Relaxed surfaces of ScHfRe3Al (P63mc)

Miller indices refer to the conventional cell with roughly a = 5.2 Å, c = 8.6 Å. A slab's termination, or an adsorbate's site, needn't be the most stable one. Unless it was free, the lattice is the bulk crystal's, which may come from another functional.

A (0001) slab (8 Al, 8 Hf, 24 Re and 8 Sc atoms), relaxed in r2SCAN with the first 26 atoms held:
48
Lattice="5.2295 0 0 0 9.0577 0 0 0 32.1548" pbc="T T F"
Al 0 0 11.789
Al 2.615 4.529 11.789
Sc 2.615 1.51 12.338
Sc 0 6.038 12.338
Re 0 1.546 13.926
Re 1.276 3.756 13.926
Re 3.954 3.756 13.926
Re 2.615 6.075 13.926
Re 1.339 8.285 13.926
Re 3.89 8.285 13.926
Hf 2.615 1.51 15.49
Hf 0 6.038 15.49
Al 0 0 16.077
Al 2.615 4.529 16.077
Sc 0 3.019 16.627
Sc 2.615 7.548 16.627
Re 1.339 0.773 18.215
Re 3.89 0.773 18.215
Re 2.615 2.983 18.215
Re 1.276 5.302 18.215
Re 3.954 5.302 18.215
Re 0 7.511 18.215
Hf 0 3.019 19.779
Hf 2.615 7.548 19.779
Al 0 0 20.366
Al 2.615 4.529 20.366
Al 0 9.053 7.474
Sc 2.615 7.56 8.138
Sc 0 3.003 8.179
Re 1.329 0.783 9.638
Re 3.9 0.783 9.638
Re 1.292 5.283 9.646
Re 3.938 5.283 9.646
Re 0 7.507 9.62
Re 2.615 3.009 9.663
Hf 0 3.051 11.208
Hf 2.615 7.526 11.195
Sc 2.615 1.491 20.895
Sc 0 6.051 20.906
Re 0 1.505 22.5
Re 1.281 3.741 22.504
Re 3.948 3.741 22.504
Re 2.615 6.092 22.534
Re 1.319 8.3 22.519
Re 3.91 8.3 22.519
Hf 2.615 1.561 23.86
Hf 0 5.969 23.899
Al 2.615 4.522 24.686

A (0001) slab (4 Al, 4 Hf, 12 Re and 4 Sc atoms), relaxed in r2SCAN with the first 12 atoms held:
24
Lattice="5.2295 0 0 -2.6147 4.5288 0 0 0 31.6053" pbc="T T F"
Sc 2.615 1.51 11.789
Re 0 1.546 13.377
Re -1.276 3.756 13.377
Re 1.276 3.756 13.377
Hf 2.615 1.51 14.94
Al 0 0 15.528
Sc 0 3.019 16.077
Re 1.339 0.773 17.666
Re 3.89 0.773 17.666
Re 2.615 2.983 17.666
Hf 0 3.019 19.229
Al 0 0 19.817
Sc 0 3.019 7.67
Re 1.324 0.765 9.087
Re 3.905 0.765 9.087
Re 2.615 3 9.087
Hf 0 3.019 10.65
Al 0 0 11.232
Sc 2.615 1.51 20.348
Re 0 1.535 21.96
Re -1.286 3.762 21.96
Re 1.286 3.762 21.96
Hf 2.615 1.51 23.378
Al 0 0 24.135

A (10-12) slab (8 Al, 8 Hf, 24 Re and 8 Sc atoms), relaxed in r2SCAN with the first 18 atoms held:
48
Lattice="5.2295 0 0 0 12.4745 0 0 0 27.2437" pbc="T T F"
Sc 0 7.039 11.44
Re 2.615 2.963 11.58
Al 2.615 5.565 12.079
Al 0 11.802 12.079
Re 2.615 8.158 12.568
Hf 0 4.065 12.69
Re 1.339 1.359 13.099
Re 3.89 1.359 13.099
Sc 2.615 11.084 13.516
Hf 0 9.206 13.728
Re 1.276 6.473 14.162
Re 3.954 6.473 14.162
Sc 2.615 3.751 14.554
Re 0 12.149 14.694
Al 0 2.277 15.193
Al 2.615 8.514 15.193
Re 0 4.869 15.682
Hf 2.615 0.776 15.804
Hf 0 3.223 7.8
Re 1.292 0.638 8.03
Re 3.937 0.638 8.03
Sc 2.615 10.465 8.335
Re 0 6.213 8.631
Al 0 8.806 8.915
Al 2.615 2.594 8.991
Re 0 11.451 9.437
Hf 2.615 7.352 9.643
Re 1.304 4.648 9.967
Re 3.925 4.648 9.967
Sc 0 1.893 10.452
Hf 2.615 0.059 10.605
Re 1.347 9.761 11.025
Re 3.883 9.761 11.025
Re 1.271 10.549 16.217
Re 3.958 10.549 16.217
Sc 0 7.75 16.599
Hf 2.615 5.895 16.839
Re 1.302 3.198 17.295
Re 3.927 3.198 17.295
Sc 0 0.481 17.69
Re 2.615 8.864 17.823
Al 0 5.292 18.265
Al 2.615 11.484 18.361
Re 2.615 1.621 18.597
Hf 0 9.8 18.78
Re 1.31 7.257 19.25
Re 3.919 7.257 19.25
Sc 2.615 4.62 19.574

A (10-13) slab (10 Al, 10 Hf, 30 Re and 10 Sc atoms), relaxed in r2SCAN with the first 18 atoms held:
60
Lattice="5.2295 0 0 2.6147 16.0675 0 0 0 26.8617" pbc="T T F"
Re 3.89 14.038 11.313
Re 6.569 14.038 11.313
Hf 2.615 0.704 11.436
Re 5.229 4.743 12.109
Al 2.615 8.414 12.335
Re 5.229 12.077 12.551
Sc 5.229 0.035 13.203
Re 1.339 2.782 13.347
Re 3.89 2.782 13.347
Hf 2.615 5.547 13.45
Al 5.229 14.533 13.544
Sc 5.229 7.43 13.606
Re 3.954 10.209 13.73
Re 6.505 10.209 13.73
Hf 2.615 12.942 13.853
Re 2.615 0.914 14.526
Al 5.229 4.584 14.753
Re 2.615 8.247 14.968
Al 2.615 15.91 7.563
Re 2.615 3.597 7.932
Sc 5.229 7.784 8.409
Re 3.922 10.437 8.63
Re 6.537 10.437 8.63
Al 2.615 6.066 8.668
Hf 2.615 13.098 8.801
Sc 5.229 15.172 8.796
Re 1.303 1.763 8.914
Re 3.927 1.763 8.914
Hf 5.229 4.462 9.104
Re 2.615 8.571 9.685
Al 5.229 12.251 9.898
Re 2.615 15.903 10.172
Sc 2.615 3.863 10.773
Re 1.268 6.61 10.917
Re 3.961 6.61 10.917
Hf 5.229 9.421 11.029
Al 5.229 2.28 11.153
Sc 2.615 11.25 11.204
Sc 5.229 12.243 15.6
Re 3.885 15.032 15.786
Re 6.574 15.032 15.786
Hf 5.229 1.717 15.869
Al 2.615 10.728 15.938
Sc 2.615 3.553 15.983
Re 1.342 6.391 16.16
Re 3.887 6.391 16.16
Hf 5.229 9.111 16.275
Re 2.615 13.181 17.029
Al 2.615 0.767 17.202
Re 5.229 4.433 17.399
Sc 2.615 8.544 18.044
Re 3.924 11.231 18.103
Re 6.535 11.231 18.103
Hf 5.229 13.856 18.132
Al 5.229 6.947 18.436
Sc 2.615 16.007 18.376
Re 1.323 2.614 18.47
Re 3.906 2.614 18.47
Hf 2.615 5.193 18.529
Re 5.229 9.461 19.147

A (10-11) slab (6 Al, 6 Hf, 18 Re and 6 Sc atoms), relaxed in r2SCAN with the first 12 atoms held:
36
Lattice="5.2295 0 0 2.6147 9.6996 0 0 0 26.3472" pbc="T T F"
Re 2.615 4.299 11.547
Sc 2.615 7.375 11.505
Al 2.615 1.686 11.916
Hf 5.229 5.664 12.309
Re 5.229 8.762 12.279
Hf 5.229 0.462 12.976
Re 1.276 3.216 13.598
Re 3.954 3.216 13.598
Al 2.615 5.479 13.918
Re 3.954 7.73 14.233
Re 6.505 7.73 14.233
Sc 2.615 0.763 14.842
Sc 5.229 9.441 7.563
Re 5.229 6.403 7.754
Al 5.229 3.668 7.874
Re 5.229 1.106 8.333
Hf 2.615 7.763 8.383
Hf 2.615 2.627 9.013
Re 3.878 5.307 9.559
Re 6.581 5.307 9.559
Al 5.229 7.577 9.966
Re 1.3 0.145 10.202
Re 3.93 0.145 10.202
Sc 5.229 2.885 10.823
Sc 5.229 5.229 15.521
Re 5.229 2.194 15.58
Al 2.615 9.284 15.908
Re 2.615 6.669 16.282
Hf 2.615 3.523 16.461
Hf 5.229 8.094 16.908
Re 1.381 1.109 17.544
Re 3.848 1.109 17.544
Al 5.229 3.404 18.038
Re 3.966 5.764 18.129
Re 6.493 5.764 18.129
Sc 2.615 8.472 18.703
